Relaxed crystal structures

Sr3SbBO3 (P63/mmc), relaxed in HSE06:
{"group": "P6_3/mmc", "cell": {"a": 5.343, "c": 13.684}, "sites": [["Sr", "2b", 0, 0, 0.25], ["Sr", "4f", "1/3", "2/3", 0.6114], ["Sb", "2a", 0, 0, 0], ["B", "2c", "1/3", "2/3", 0.25], ["O", "6h", 0.4825, 0.965, 0.25]]}

SrSeO3 (P21/m), relaxed in HSE06:
{"group": "P2_1/m", "cell": {"a": 4.462, "b": 5.512, "c": 6.62, "beta": 107.68}, "sites": [["Sr", "2e", 0.1549, 0.25, 0.3019], ["Se", "2e", 0.4338, 0.25, 0.8416], ["O", "2e", 0.8276, 0.25, 0.8941], ["O", "4f", 0.3252, 0.0133, 0.672]]}

Sr2LuNbO6 (P21/c), relaxed in HSE06:
{"group": "P2_1/c", "cell": {"a": 5.764, "b": 5.827, "c": 9.993, "beta": 125.06}, "sites": [["Sr", "4e", 0.257, 0.0336, 0.7497], ["Lu", "2a", 0, 0, 0], ["Nb", "2d", 0.5, 0, 0.5], ["O", "4e", 0.1883, 0.0208, 0.2637], ["O", "4e", 0.2654, 0.7008, 0.0384], ["O", "4e", 0.3425, 0.2263, 0.0413]]}
